Relaxed structures: Ge0.875Sn0.125/Ge on Ge0.9Sn0.1(001)

Each layer is strained to the substrate's lattice, and an alloy is one quasirandom cell.

Bulk Ge, strained in its (001) plane (Ge4), relaxed in r2SCAN+rVV10:
{"group": "I4_1/amd", "origin": 2, "cell": {"a": 4.058, "c": 5.589}, "sites": [["Ge", "4a", 0, 0.25, 0.875]]}

A superlattice of the two layers (Ge91Sn5), relaxed in r2SCAN:
96
Lattice="8.1162 0 0 0 8.1162 0 0 0 34.1285" pbc="T T T"
Ge 8.1 4.085 0.719
Ge 8.112 8.082 0.739
Ge 4.075 4.056 0.752
Ge 4.067 8.113 0.77
Ge 2.014 4.081 2.098
Ge 2.016 8.086 2.148
Ge 6.104 4.069 2.172
Ge 6.106 8.098 2.175
Ge 1.945 2.051 3.452
Ge 6.18 2.025 3.551
Ge 2.04 6.055 3.572
Ge 6.081 6.082 3.618
Ge 0.054 2.046 4.983
Sn 4.015 2.043 4.992
Ge 0.025 6.066 4.983
Ge 4.038 6.058 5.041
Ge 0.106 8.106 6.348
Ge 0.027 4.067 6.434
Ge 3.938 8.037 6.466
Ge 4.044 4.118 6.553
Sn 6.116 0.054 7.85
Ge 6.129 4.026 7.864
Ge 2 4.089 7.941
Ge 1.985 8.079 7.931
Ge 1.947 2.027 9.3
Ge 6.185 2.127 9.374
Ge 2.007 6.084 9.419
Sn 6.091 6.013 9.508
Sn 4.045 2.05 10.848
Ge 0.028 2.054 10.841
Ge 0.108 6.076 10.94
Ge 3.939 6.072 10.958
Ge 0.023 0.007 12.277
Ge 0.049 4.061 12.314
Ge 4.01 4.123 12.422
Ge 4.036 8.056 12.383
Ge 6.121 4.093 13.718
Ge 6.121 8.085 13.714
Ge 1.993 4.065 13.811
Ge 1.994 8.114 13.762
Ge 1.943 2.02 15.149
Ge 6.172 2.03 15.071
Ge 2.002 6.1 15.208
Ge 6.113 6.09 15.184
Sn 4.078 2.026 16.605
Ge 8.096 2.025 16.592
Ge 4.063 6.094 16.593
Ge 8.109 6.093 16.627
Ge 8.105 0.004 18.024
Ge 8.108 4.056 18.015
Ge 4.064 4.152 18.084
Ge 4.067 8.024 18.094
Ge 2.014 4.075 19.445
Ge 2.013 8.1 19.449
Ge 6.101 4.079 19.459
Ge 6.102 8.096 19.468
Ge 2.032 2.03 20.836
Ge 6.083 2.031 20.843
Ge 2.003 6.087 20.869
Ge 6.112 6.086 20.884
Ge 0.001 2.03 22.246
Ge 4.056 2.03 22.249
Ge 4.055 6.086 22.25
Ge 0.002 6.086 22.294
Ge 0.001 0.01 23.668
Ge 4.056 0 23.654
Ge 0.001 4.048 23.669
Ge 4.056 4.058 23.655
Ge 2.031 0.003 25.064
Ge 6.084 0.003 25.062
Ge 2.031 4.054 25.064
Ge 6.084 4.054 25.062
Ge 2.031 2.029 26.466
Ge 6.084 2.029 26.467
Ge 2.029 6.086 26.462
Ge 6.087 6.086 26.464
Ge 0.001 2.029 27.866
Ge 4.057 2.029 27.865
Ge 0.001 6.086 27.867
Ge 4.057 6.085 27.866
Ge 0.003 0 29.268
Ge 4.056 0.002 29.264
Ge 0.002 4.056 29.272
Ge 4.057 4.053 29.267
Ge 2.033 0.001 30.673
Ge 6.084 0.003 30.66
Ge 2.033 4.053 30.676
Ge 6.084 4.053 30.668
Ge 2.029 2.026 32.086
Ge 6.088 2.023 32.073
Ge 2.04 6.087 32.07
Ge 6.078 6.09 32.052
Ge 8.107 6.089 33.434
Ge 4.065 2.023 33.485
Ge 8.11 2.022 33.488
Ge 4.069 6.089 33.482
